Relaxed point defects in Cd2TiSn2O8 (C2/m)

Each is one defect in a periodic cell, named by the atoms that it adds and removes. Nearby atoms may have rearranged, and its site needn't be the most stable one. Unless it was free, the lattice is the bulk crystal's, which may come from another functional.

O in place of one Sn atom (Cd12O49Sn11Ti6, charge -4), loosely relaxed in r2SCAN:
78
Lattice="-3.2662 0 9.8658 -10.8189 0 -0.2914 -5.4095 -9.4733 -0.1457" pbc="T T T"
Sn -10.856 -4.734 -0.277
Sn -10.795 -1.663 -0.271
Sn -10.797 -7.959 -0.247
Sn -5.422 -5.021 -0.141
O -7.047 -6.04 -0.032
O -3.68 -5.865 -0.05
O -12.142 -3.213 0.001
O -12.083 -9.458 0.087
O -12.032 -6.376 0.309
O -6.696 -3.093 0.351
O -1.376 -0.257 0.558
Cd -13.88 -9.46 1.327
O -15.704 -8.176 1.637
Cd -8.292 -6.307 1.627
O -10.251 -7.69 1.749
O -10.322 -4.952 1.732
O -10.294 -1.438 1.707
Cd -2.97 -3.16 1.754
O -4.894 -1.776 1.827
O -5.012 -4.483 1.89
Ti -6.224 -9.357 2.131
Ti -11.597 -6.337 2.224
Ti -6.313 -3.128 2.224
Cd -14.926 -6.333 2.479
O -12.943 -7.701 2.664
O -13.014 -4.969 2.682
O -7.599 -8.099 2.793
O -7.649 -4.464 2.824
O -7.584 -1.729 2.81
Cd -9.542 -3.125 2.919
O -2.229 -1.414 2.995
Cd -4.054 -0.051 3.074
O -11.189 -0.01 4.089
O -11.204 -6.306 4.176
O -5.789 -3.13 4.239
O -11.146 -9.461 4.342
O -5.727 -6.306 4.37
O -11.188 -3.187 4.351
Sn -12.459 -1.578 4.649
Sn -12.476 -7.96 4.651
Sn -12.529 -4.666 4.666
Sn -7.003 -7.869 4.77
Sn -6.993 -4.77 4.769
Sn -7.026 -1.539 4.797
O -13.787 -3.136 5.014
O -8.294 -6.295 5.096
O -8.341 -0.017 5.123
O -13.741 -6.33 5.181
O -8.256 -9.442 5.346
O -8.282 -3.149 5.329
O -17.228 -8.071 6.45
Cd -10.037 -6.169 6.449
Cd -10.007 -0.038 6.524
O -11.987 -7.7 6.637
O -11.96 -4.941 6.642
O -11.856 -1.372 6.592
O -6.464 -4.511 6.759
Cd -4.556 -3.112 6.799
O -6.484 -1.767 6.786
Ti -13.338 -6.376 7.117
Ti -18.587 -9.354 7.203
Ti -7.805 -3.175 7.329
O -9.349 -8.083 7.363
O -14.64 -7.721 7.625
O -14.659 -4.991 7.597
O -9.113 -4.538 7.706
O -9.197 -1.785 7.734
Cd -16.696 -6.346 7.763
Cd -11.152 -3.118 7.846
Cd -11.073 -9.462 7.937
O -3.787 -1.309 7.917
O -8.443 -7.869 8.498
O -12.878 -6.352 9.039
O -12.505 -0.465 9.016
O -7.416 -3.093 9.189
O -12.781 -9.469 9.266
O -12.81 -3.269 9.26
Sn -8.678 -1.525 9.712

O in place of one Sn atom (Cd12O49Sn11Ti6, charge -6), loosely relaxed in r2SCAN:
78
Lattice="-3.2662 0 9.8658 -10.8189 0 -0.2914 -5.4095 -9.4733 -0.1457" pbc="T T T"
Sn -10.807 -4.721 -0.276
Sn -10.849 -1.648 -0.29
O -12.092 -9.441 -0.031
O -12.147 -3.263 -0.013
O -12.035 -6.345 0.242
O -6.916 -2.688 0.489
O -1.457 -0.312 0.494
O -6.478 -7.28 0.918
Cd -8.304 -6.232 1.46
Cd -8.376 -0.143 1.469
O -10.265 -7.72 1.647
O -5.165 -4.609 1.591
O -10.316 -1.385 1.632
O -10.289 -4.973 1.703
Cd -2.939 -3.092 1.737
O -4.841 -1.821 1.814
Ti -6.246 -8.988 1.936
O -15.405 -8.307 1.889
Ti -6.317 -3.211 2.124
Ti -11.594 -6.438 2.168
Cd -14.963 -6.29 2.441
O -13.053 -4.992 2.621
O -12.84 -7.749 2.665
O -7.663 -4.485 2.811
Cd -9.526 -3.077 2.811
O -7.709 -8.089 2.915
O -7.617 -1.747 2.895
O -2.221 -1.374 3.008
Cd -4.044 -0.074 3.063
O -16.588 -9.431 4.048
O -11.175 -6.311 4.113
O -5.759 -3.169 4.164
O -11.146 -3.171 4.261
O -5.718 -6.305 4.375
O -5.714 -0.014 4.472
Sn -12.448 -4.67 4.581
Sn -12.417 -1.558 4.64
Sn -12.438 -7.991 4.664
Sn -7.007 -7.87 4.815
Sn -6.985 -4.767 4.76
Sn -7.01 -1.587 4.825
O -13.728 -3.166 4.948
O -13.686 -6.342 5.145
O -8.272 -6.295 5.136
O -8.298 -0.028 5.2
O -8.285 -9.451 5.41
O -8.229 -3.205 5.389
O -17.275 -8.066 6.518
Cd -9.975 -6.321 6.51
Cd -10.039 -0.133 6.527
O -11.889 -7.692 6.626
O -11.888 -4.969 6.568
O -11.862 -1.445 6.614
O -6.277 -4.512 6.71
Cd -4.502 -3.078 6.702
O -6.419 -1.776 6.767
Ti -13.292 -6.307 7.06
Ti -7.712 -3.299 7.435
Ti -7.853 -9.297 7.467
O -14.618 -7.702 7.509
O -14.557 -4.962 7.57
O -9.134 -7.993 7.742
Cd -16.604 -6.297 7.701
O -8.747 -4.806 7.709
O -9.193 -1.942 7.744
Cd -10.993 -9.42 7.933
O -3.79 -1.351 7.883
Cd -11.025 -3.317 8.032
O -12.879 -6.383 8.999
O -12.698 -0.228 9.008
O -12.798 -9.448 9.164
O -12.848 -3.201 9.222
O -7.256 -2.967 9.184
O -10.697 -5.141 9.435
Sn -14.09 -7.957 9.505
O -7.037 -6.332 9.698
Sn -8.893 -5.827 9.663
Sn -8.636 -1.532 9.697

O in place of one Sn atom (Cd12O49Sn11Ti6, charge -1, atomic moments summing to 0.9 μB), loosely relaxed in r2SCAN:
78
Lattice="-3.2662 0 9.8658 -10.8189 0 -0.2914 -5.4095 -9.4733 -0.1457" pbc="T T T"
Sn -10.859 -7.957 -0.293
Sn -10.851 -1.632 -0.259
O -6.986 -6.157 -0.055
Sn -5.441 -1.525 -0.128
O -12.192 -3.182 -0.035
O -12.142 -6.34 0.211
O -6.723 0 0.219
O -6.739 -3.125 0.374
O -1.34 -0.136 0.522
Cd -13.86 -9.453 1.425
Cd -8.367 -6.317 1.624
O -15.683 -8.099 1.692
O -10.302 -7.673 1.684
O -10.349 -4.953 1.678
O -10.295 -1.385 1.694
O -4.953 -4.587 1.771
Cd -2.947 -3.147 1.796
O -4.908 -1.838 1.838
Ti -6.201 -9.283 2.132
Ti -11.66 -6.35 2.183
Ti -6.261 -3.161 2.325
O -12.928 -7.716 2.673
Cd -14.957 -6.333 2.747
O -13.059 -4.983 2.665
O -7.595 -8.06 2.812
O -7.614 -4.537 2.828
Cd -9.544 -3.144 2.841
O -7.565 -1.793 2.803
O -2.244 -1.353 2.936
Cd -4.066 -0.012 2.977
O -11.186 -6.291 4.11
O -11.21 -0.01 4.109
O -5.783 -3.187 4.242
O -11.188 -3.178 4.283
O -5.688 -0.017 4.454
O -5.741 -6.319 4.558
Sn -12.493 -4.677 4.635
Sn -12.477 -1.601 4.564
Sn -12.379 -7.96 4.663
Sn -7.041 -7.896 4.81
Sn -7.064 -4.803 4.81
Sn -7 -1.532 4.782
O -13.778 -3.152 4.97
O -8.278 0 5.106
O -13.669 -6.374 5.195
O -8.332 -6.344 5.164
O -8.277 -3.14 5.328
O -8.278 -9.46 5.402
O -17.226 -8.166 6.502
Cd -9.94 -0.036 6.475
Cd -9.985 -6.238 6.559
O -11.947 -4.944 6.625
O -11.859 -1.455 6.56
O -11.793 -7.691 6.667
O -6.507 -4.501 6.791
Cd -4.54 -3.099 6.762
O -6.491 -1.764 6.797
Ti -13.205 -6.336 7.139
Ti -7.817 -3.101 7.278
Ti -13.023 -0.121 7.27
Cd -16.47 -6.338 7.459
O -14.552 -7.728 7.563
O -14.622 -4.979 7.557
O -9.241 -4.461 7.693
O -9.183 -1.76 7.748
Cd -11.162 -3.155 7.839
O -8.905 -7.89 7.881
O -3.809 -1.263 7.891
Cd -11.045 -9.426 8.007
O -12.592 -0.335 9
O -7.556 -6.39 9.109
O -12.873 -6.328 9.054
O -8.503 -7.487 9.175
O -12.855 -3.21 9.221
O -7.467 -3.202 9.21
O -7.397 -0.004 9.441
Sn -14.16 -4.702 9.564
Sn -8.813 -4.787 9.687

O in place of one Sn atom (Cd12O49Sn11Ti6, charge -3, atomic moments summing to 0.9 μB), loosely relaxed in r2SCAN:
78
Lattice="-3.2662 0 9.8658 -10.8189 0 -0.2914 -5.4095 -9.4733 -0.1457" pbc="T T T"
Sn -10.832 -7.96 -0.266
Sn -10.872 -4.733 -0.272
Sn -10.834 -1.67 -0.244
O -7.063 -6.024 -0.1
O -12.179 -3.22 -0.002
O -12.097 -9.47 0.082
O -12.084 -6.358 0.282
O -6.705 -3.099 0.35
O -1.37 -0.219 0.568
Cd -13.875 -9.46 1.361
Cd -8.292 -6.32 1.573
O -15.692 -8.155 1.674
O -10.269 -7.676 1.72
O -10.336 -4.946 1.727
O -10.312 -1.429 1.726
O -4.962 -4.532 1.815
Cd -2.96 -3.138 1.808
O -4.891 -1.803 1.825
Ti -6.216 -9.333 2.15
Ti -11.61 -6.335 2.214
Ti -6.3 -3.157 2.228
Cd -14.948 -6.338 2.614
O -12.937 -7.698 2.669
O -13.035 -4.97 2.686
O -7.601 -8.078 2.811
O -7.628 -4.503 2.811
O -7.574 -1.757 2.786
Cd -9.542 -3.133 2.918
O -2.234 -1.38 3.007
Cd -4.059 -0.031 3.019
O -16.609 -9.471 3.987
O -11.198 -6.29 4.161
O -5.783 -3.155 4.211
O -11.122 -9.468 4.315
O -11.195 -3.169 4.355
O -5.741 -6.316 4.454
Sn -12.435 -7.959 4.653
Sn -12.521 -4.66 4.661
Sn -12.476 -1.572 4.657
Sn -7.039 -7.876 4.8
Sn -7.019 -4.776 4.771
Sn -7.004 -1.539 4.768
O -13.79 -3.134 5.013
O -8.312 -6.302 5.147
O -8.308 -0.012 5.103
O -13.715 -6.348 5.19
O -8.284 -3.136 5.296
O -8.271 -9.444 5.399
O -17.248 -8.091 6.494
Cd -10.047 -6.179 6.484
Cd -9.983 -0.039 6.481
O -11.889 -7.687 6.64
O -11.972 -4.93 6.646
O -11.868 -1.373 6.618
O -6.467 -4.47 6.74
Cd -4.554 -3.079 6.795
O -6.49 -1.753 6.771
Ti -13.29 -6.356 7.124
Ti -18.503 -9.404 7.234
Ti -7.826 -3.149 7.293
O -9.204 -8.041 7.541
O -14.597 -7.731 7.586
Cd -16.561 -6.29 7.608
O -14.639 -4.979 7.582
O -9.158 -4.495 7.658
O -9.19 -1.762 7.731
Cd -11.079 -9.456 7.946
Cd -11.156 -3.124 7.874
O -3.8 -1.274 7.935
O -8.403 -7.873 8.694
O -12.895 -6.354 9.043
O -12.514 -0.495 9.053
O -7.446 -3.154 9.18
O -12.79 -9.469 9.277
O -12.842 -3.261 9.258
O -7.14 -6.12 9.491
Sn -8.723 -4.96 9.684
Sn -8.678 -1.533 9.715

O in place of one Sn atom (Cd12O49Sn11Ti6, charge -5, atomic moments summing to 0.9 μB), loosely relaxed in r2SCAN:
78
Lattice="-3.2662 0 9.8658 -10.8189 0 -0.2914 -5.4095 -9.4733 -0.1457" pbc="T T T"
Sn -10.788 -4.715 -0.278
O -12.093 -9.452 -0.026
O -12.112 -3.246 0.01
O -12.024 -6.331 0.245
O -6.854 -2.774 0.438
O -1.477 -0.319 0.531
O -6.232 -7.306 1.054
Cd -8.26 -6.308 1.522
Cd -8.387 -0.083 1.464
O -5.089 -4.611 1.62
O -10.284 -7.725 1.652
O -10.278 -4.979 1.712
Cd -2.943 -3.112 1.722
O -10.321 -1.34 1.653
O -4.836 -1.827 1.813
O -15.501 -8.254 1.856
Ti -6.321 -9.175 2.033
Ti -6.309 -3.235 2.113
Ti -11.576 -6.409 2.167
O -12.903 -7.719 2.65
Cd -14.931 -6.268 2.578
O -13.03 -4.967 2.629
O -7.64 -4.503 2.795
Cd -9.522 -3.082 2.801
O -7.622 -1.753 2.843
O -7.77 -8.103 2.883
O -2.19 -1.344 2.978
Cd -4.091 -0.095 3.063
O -16.632 -9.415 3.935
O -11.183 -6.318 4.109
O -5.773 -3.167 4.159
O -11.142 -3.155 4.252
O -5.75 -6.312 4.391
O -5.751 -0.014 4.461
Sn -12.463 -7.98 4.644
Sn -12.432 -4.659 4.59
Sn -12.417 -1.556 4.64
Sn -7.048 -7.87 4.798
Sn -7.008 -4.757 4.762
Sn -7.042 -1.587 4.792
O -13.727 -3.151 4.931
O -13.698 -6.314 5.14
O -8.297 -6.289 5.132
O -8.334 -0.021 5.159
O -8.297 -9.461 5.395
O -8.255 -3.2 5.369
O -17.279 -8.084 6.484
Cd -9.979 -6.321 6.535
O -11.908 -7.688 6.607
O -11.874 -4.957 6.582
O -11.847 -1.433 6.6
Cd -10.025 -0.127 6.554
O -6.317 -4.503 6.71
Cd -4.517 -3.072 6.68
O -6.441 -1.769 6.74
Ti -13.292 -6.303 7.059
Ti -7.721 -3.267 7.434
Ti -7.857 -9.294 7.463
O -14.626 -7.694 7.506
Cd -16.568 -6.3 7.63
O -14.546 -4.936 7.562
O -9.146 -8.013 7.736
O -9.186 -1.917 7.745
O -8.83 -4.745 7.758
Cd -11.02 -9.437 7.882
O -3.796 -1.355 7.889
Cd -11.013 -3.318 8.028
O -12.887 -6.38 8.986
O -12.703 -0.221 9.014
O -12.795 -9.432 9.165
O -7.23 -2.954 9.171
O -12.804 -3.196 9.264
Sn -14.104 -7.951 9.508
O -6.976 -6.33 9.637
O -10.681 -5.332 9.569
Sn -14.101 -1.641 9.573
Sn -8.801 -5.77 9.698
Sn -8.621 -1.526 9.702

O in place of one Sn atom (Cd12O49Sn11Ti6, charge +1, atomic moments summing to 0.9 μB), loosely relaxed in r2SCAN:
78
Lattice="-3.2662 0 9.8658 -10.8189 0 -0.2914 -5.4095 -9.4733 -0.1457" pbc="T T T"
Sn -10.845 -7.948 -0.276
Sn -10.839 -4.68 -0.272
Sn -10.862 -1.605 -0.26
O -12.153 -3.17 0.025
O -12.119 -6.313 0.215
O -6.709 -0.015 0.193
O -6.688 -3.215 0.288
O -1.415 -0.186 0.585
Cd -13.826 -9.439 1.42
Cd -8.423 -6.335 1.639
O -15.701 -8.208 1.724
O -10.327 -7.668 1.706
O -10.341 -4.933 1.722
O -4.914 -4.629 1.733
O -10.29 -1.309 1.75
Cd -2.944 -3.14 1.815
O -4.915 -1.868 1.786
Ti -6.346 -9.402 2.181
Ti -11.681 -6.303 2.188
Ti -6.288 -3.185 2.251
O -12.997 -7.684 2.649
Cd -14.941 -6.351 2.703
O -13.053 -4.962 2.689
O -7.574 -4.595 2.749
O -7.589 -1.831 2.727
O -7.573 -8.04 2.787
Cd -9.545 -3.144 2.913
Cd -4.105 -0.026 2.938
O -2.262 -1.354 2.998
O -11.212 -6.293 4.113
O -5.788 -3.195 4.162
O -11.249 -0.026 4.165
O -11.208 -3.147 4.326
O -5.716 -0.001 4.396
O -5.71 -6.36 4.506
Sn -12.415 -7.957 4.649
Sn -12.507 -4.659 4.669
Sn -12.518 -1.594 4.659
Sn -6.991 -1.533 4.71
Sn -7.043 -7.892 4.829
Sn -6.996 -4.819 4.759
O -13.799 -3.143 5.024
O -8.311 -6.323 5.109
O -8.298 -0.019 5.056
O -13.67 -6.35 5.228
O -8.274 -3.169 5.247
O -8.306 -9.421 5.451
Cd -10.006 -6.203 6.425
O -17.27 -8.111 6.546
Cd -9.949 -0.002 6.457
O -11.803 -7.69 6.641
O -11.92 -4.93 6.648
O -11.883 -1.416 6.65
O -6.497 -1.778 6.716
O -6.484 -4.51 6.752
Cd -4.555 -3.103 6.82
Ti -13.197 -6.336 7.151
Ti -7.85 -3.099 7.163
Ti -13.025 -0.075 7.313
Cd -16.466 -6.312 7.524
O -14.527 -7.706 7.584
O -14.581 -4.975 7.601
O -9.177 -4.512 7.681
O -9.179 -1.776 7.697
Cd -11.125 -9.472 7.892
Cd -11.152 -3.16 7.869
O -3.827 -1.221 7.91
O -9.054 -7.822 7.988
O -12.788 -6.312 9.127
O -7.386 -3.142 9.134
O -12.675 -0.222 9.076
O -12.787 -9.459 9.291
O -8.813 -7.408 9.267
O -7.486 -6.456 9.319
O -12.824 -3.154 9.288
O -9.865 -6.495 9.645
Sn -8.613 -4.73 9.627
Sn -8.672 -1.52 9.681

Cd in place of one O atom (Cd13O47Sn12Ti6, charge +2), loosely relaxed in r2SCAN:
78
Lattice="-3.2662 0 9.8658 -10.8189 0 -0.2914 -5.4095 -9.4733 -0.1457" pbc="T T T"
Sn -10.864 -4.682 -0.254
Sn -10.889 -1.64 -0.269
Sn -5.48 -7.83 -0.124
Sn -5.453 -4.789 -0.113
O -12.173 -3.163 0.066
O -6.774 0 0.07
O -6.764 -6.307 0.208
O -12.109 -6.31 0.268
O -6.7 -3.161 0.407
O -6.692 -9.472 0.454
Cd -13.707 -9.471 1.461
O -15.639 -8.102 1.545
O -10.298 -7.734 1.67
Cd -8.343 -6.253 1.711
O -10.295 -4.976 1.722
O -10.228 -1.368 1.692
Cd -3.41 0.001 1.733
O -4.885 -1.74 1.81
O -4.884 -4.494 1.862
Cd -2.933 -3.218 1.859
Ti -16.802 -9.472 2.174
Ti -11.588 -6.357 2.224
Ti -6.181 -3.112 2.364
O -12.984 -7.716 2.677
Cd -14.924 -6.287 2.733
O -12.979 -4.999 2.676
O -7.464 -8.09 2.785
O -7.571 -4.47 2.817
O -7.57 -1.754 2.82
Cd -9.515 -3.181 2.886
O -2.053 -1.382 2.931
O -16.575 -9.47 4.054
O -11.209 -6.343 4.142
Cd -10.215 -9.464 4.299
O -11.164 -3.16 4.345
O -5.798 -3.132 4.281
O -5.75 -6.311 4.485
Sn -12.476 -4.678 4.644
Sn -12.48 -1.649 4.643
Sn -12.604 -7.904 4.675
Sn -7.069 -7.817 4.788
Sn -7.064 -4.796 4.784
Sn -7.183 -1.56 4.817
O -13.804 -3.154 4.929
O -8.395 -6.315 5.072
O -8.423 0.001 5.099
O -13.766 -6.281 5.175
O -8.327 -9.469 5.282
O -8.35 -3.186 5.312
Cd -15.448 -9.472 6.46
O -17.405 -8.106 6.484
O -11.97 -7.694 6.625
Cd -10.004 -6.314 6.584
O -11.955 -4.945 6.63
O -11.997 -1.364 6.63
Cd -4.593 -3.158 6.733
O -6.545 -4.526 6.77
O -6.557 -1.778 6.768
Ti -18.647 -9.472 7.076
Ti -13.287 -6.256 7.148
Ti -7.879 -3.216 7.286
O -14.67 -7.666 7.564
O -14.652 -4.94 7.617
Cd -16.598 -6.306 7.669
O -9.26 -1.805 7.705
O -9.26 -8.12 7.755
O -9.242 -4.532 7.757
Cd -11.189 -3.164 7.818
O -3.849 -1.35 7.902
Cd -5.773 0.001 7.943
O -18.269 -9.471 8.928
O -12.868 -6.321 9.04
O -7.458 -3.15 9.179
O -12.82 -9.472 9.302
O -12.839 -3.154 9.269
O -7.428 -6.318 9.412
Sn -14.186 -7.918 9.534
Sn -8.774 -1.554 9.676

Cd in place of one O atom (Cd13O47Sn12Ti6, charge +4), loosely relaxed in r2SCAN:
78
Lattice="-3.2662 0 9.8658 -10.8189 0 -0.2914 -5.4095 -9.4733 -0.1457" pbc="T T T"
Sn -10.97 -1.644 -0.222
Sn -5.466 -7.852 -0.072
Sn -10.915 -4.732 -0.131
Sn -5.403 -4.845 -0.021
O -6.694 -0.074 -0.017
O -12.224 -3.192 0.124
O -6.735 -6.322 0.285
O -12.122 -6.404 0.352
O -6.689 -3.144 0.372
O -6.701 -9.443 0.531
Cd -13.708 -9.453 1.299
Cd -8.758 -9.425 1.587
O -15.575 -8.103 1.597
O -10.256 -7.785 1.645
Cd -8.367 -6.269 1.724
O -10.298 -5.061 1.799
O -10.336 -1.371 1.752
Cd -2.926 -3.278 1.936
O -4.852 -1.765 1.863
O -4.931 -4.499 1.954
Ti -16.782 -9.421 2.248
Ti -11.596 -6.55 2.277
Ti -6.328 -3.167 2.262
O -12.997 -5.096 2.709
O -7.684 -1.762 2.684
O -7.423 -8.053 2.838
O -12.851 -7.901 2.772
Cd -9.615 -3.226 2.775
Cd -14.902 -6.339 2.858
O -7.571 -4.466 2.876
O -2.149 -1.386 3.103
O -16.559 -9.446 4.119
O -11.201 -6.414 4.227
Cd -4.27 -1.317 4.172
O -5.884 -2.979 4.28
O -11.107 -3.231 4.392
O -5.73 -6.313 4.589
Sn -12.47 -4.723 4.64
Sn -7.436 -1.523 4.646
Sn -12.523 -7.981 4.805
Sn -7.12 -7.806 4.842
Sn -6.959 -4.745 4.83
Sn -12.288 -1.66 4.788
O -13.778 -3.097 4.946
O -13.96 -9.421 4.962
O -5.933 -0.259 5.134
O -13.745 -6.313 5.219
O -8.322 -6.218 5.206
O -8.34 -3.153 5.391
O -2.867 -0.059 5.546
O -17.421 -8.09 6.548
Cd -10.063 -6.357 6.515
Cd -15.455 -9.452 6.58
O -12.023 -4.893 6.649
O -11.977 -7.643 6.747
O -6.461 -4.291 6.804
O -11.892 -1.397 6.779
Cd -4.442 -3.23 6.885
Ti -13.307 -6.226 7.182
Ti -8.113 -3.398 7.31
Ti -7.857 -9.405 7.357
O -14.669 -7.652 7.582
O -8.872 -1.726 7.641
Cd -11.132 -9.406 7.729
Cd -16.596 -6.282 7.692
O -14.701 -4.979 7.738
O -9.216 -8.099 7.79
O -9.386 -4.589 7.822
O -3.982 -1.357 7.94
Cd -11.312 -3.216 7.965
O -12.873 -6.303 9.089
O -12.911 -0.055 9.117
O -7.47 -3.26 9.195
O -7.41 -6.35 9.423
O -12.91 -3.168 9.409
O -7.306 -0.011 9.428
Sn -14.133 -7.943 9.518
Sn -8.617 -1.572 9.694

Cd in place of one Sn atom (Cd13O48Sn11Ti6, charge -2), loosely relaxed in r2SCAN:
78
Lattice="-3.2662 0 9.8658 -10.8189 0 -0.2914 -5.4095 -9.4733 -0.1457" pbc="T T T"
Sn -5.412 -1.499 -0.145
O -12.128 -9.459 0.043
O -12.127 -3.211 0.024
O -6.841 -6.111 0.09
O -12.059 -6.34 0.256
O -6.662 -3.1 0.393
O -1.325 -0.174 0.585
Cd -8.318 -6.299 1.62
Cd -8.394 -0.008 1.604
O -15.676 -8.172 1.747
O -10.265 -7.695 1.695
O -10.282 -4.966 1.699
O -10.262 -1.417 1.684
Cd -2.924 -3.147 1.797
O -4.875 -1.76 1.84
O -4.889 -4.48 1.877
Ti -6.208 -9.432 2.247
Ti -11.607 -6.345 2.184
Ti -6.216 -3.131 2.317
O -12.942 -7.7 2.651
Cd -14.92 -6.31 2.695
O -12.979 -4.975 2.657
O -7.576 -8.101 2.794
O -7.581 -4.491 2.817
O -7.561 -1.765 2.807
Cd -9.512 -3.155 2.869
O -2.175 -1.397 2.978
Cd -4.055 -0.012 3.053
O -11.186 -6.327 4.129
O -11.2 -0.02 4.139
O -11.145 -9.471 4.328
O -11.144 -3.185 4.331
O -5.783 -3.143 4.268
O -5.746 -6.316 4.469
Sn -12.454 -7.956 4.641
Sn -12.453 -4.691 4.64
Sn -12.452 -1.63 4.64
Sn -7.044 -7.87 4.785
Sn -7.045 -4.79 4.787
Sn -7.045 -1.521 4.786
O -13.762 -3.184 4.949
O -13.763 -9.471 4.953
O -8.344 -6.316 5.103
O -13.721 -6.327 5.151
O -8.305 -3.143 5.305
O -2.889 -0.021 5.433
O -17.333 -8.1 6.486
Cd -10.034 -0.013 6.52
O -11.966 -7.7 6.63
Cd -9.987 -6.309 6.587
O -11.928 -4.976 6.622
O -11.912 -1.397 6.594
Cd -4.576 -3.155 6.701
O -6.506 -4.491 6.756
O -6.526 -1.763 6.766
Ti -13.3 -6.343 7.097
Ti -7.883 -9.432 7.324
Ti -7.869 -3.129 7.258
O -9.233 -8.172 7.534
O -14.643 -7.695 7.585
O -14.625 -4.965 7.581
Cd -16.589 -6.298 7.659
O -9.199 -4.478 7.695
O -9.211 -1.759 7.734
Cd -11.162 -3.146 7.773
O -3.825 -1.418 7.886
Cd -5.695 -0.007 7.971
O -12.849 -6.341 9.025
O -12.764 -0.172 8.985
O -12.781 -9.459 9.24
O -7.425 -3.1 9.18
O -12.779 -3.212 9.254
O -7.246 -6.109 9.482
Sn -14.088 -7.953 9.573
Sn -14.087 -4.713 9.573
Sn -14.085 -1.667 9.572
Cd -8.675 -7.779 9.719
Sn -8.678 -4.766 9.719

Cd in place of one Sn atom (Cd13O48Sn11Ti6, charge -1, atomic moments summing to 0.9 μB), loosely relaxed in r2SCAN:
78
Lattice="-3.2662 0 9.8658 -10.8189 0 -0.2914 -5.4095 -9.4733 -0.1457" pbc="T T T"
Sn -10.82 -4.701 -0.292
Sn -5.411 -4.738 -0.147
Sn -5.411 -1.513 -0.146
O -12.125 -9.467 0.034
O -12.125 -3.191 0.032
O -6.786 -6.189 0.098
O -12.073 -6.33 0.244
O -6.671 -3.125 0.391
O -1.294 -0.097 0.573
Cd -8.336 -6.314 1.644
Cd -8.369 -0.007 1.621
O -10.272 -7.694 1.693
O -10.274 -4.967 1.692
O -10.257 -1.401 1.679
O -15.659 -8.158 1.769
Cd -2.919 -3.139 1.809
O -4.877 -1.775 1.839
O -4.879 -4.501 1.855
Ti -16.985 -9.421 2.009
Ti -11.612 -6.34 2.187
Ti -6.208 -3.139 2.33
O -12.94 -7.696 2.652
Cd -14.909 -6.298 2.733
O -12.975 -4.966 2.656
O -7.562 -8.096 2.794
O -7.569 -4.512 2.803
O -7.561 -1.782 2.807
Cd -9.513 -3.158 2.859
O -2.159 -1.377 2.967
Cd -4.056 -0.012 3.043
O -11.187 -6.322 4.125
O -11.193 -0.016 4.15
O -11.143 -3.177 4.332
O -5.782 -3.155 4.265
O -5.74 -6.314 4.489
O -5.737 -0.002 4.472
Sn -12.454 -7.955 4.641
Sn -12.453 -4.687 4.64
Sn -12.453 -1.63 4.64
Sn -7.044 -7.86 4.786
Sn -7.044 -4.792 4.786
Sn -7.045 -1.524 4.786
O -13.764 -3.177 4.948
O -8.349 -6.315 5.083
O -8.352 -0.001 5.1
O -13.72 -6.322 5.155
O -8.306 -3.155 5.308
O -2.895 -0.017 5.422
O -17.346 -8.097 6.486
Cd -9.998 -6.298 6.549
Cd -10.032 -0.012 6.53
O -11.967 -7.696 6.629
O -11.932 -4.966 6.624
O -11.928 -1.378 6.604
Cd -4.575 -3.158 6.711
O -6.519 -4.512 6.769
O -6.527 -1.782 6.765
Ti -13.295 -6.338 7.094
Ti -7.879 -3.138 7.244
Ti -7.924 -9.422 7.27
O -9.25 -8.159 7.512
O -14.636 -7.693 7.587
Cd -16.572 -6.314 7.637
O -14.632 -4.966 7.589
O -9.208 -4.501 7.718
O -9.211 -1.774 7.734
Cd -11.168 -3.139 7.763
O -3.831 -1.402 7.893
Cd -5.72 -0.007 7.952
O -12.835 -6.33 9.037
O -12.795 -0.097 8.998
O -12.783 -9.467 9.247
O -12.781 -3.191 9.25
O -7.417 -3.125 9.182
O -7.303 -6.19 9.474
Sn -14.087 -7.95 9.573
Sn -14.086 -1.655 9.573
Cd -8.678 -7.824 9.719
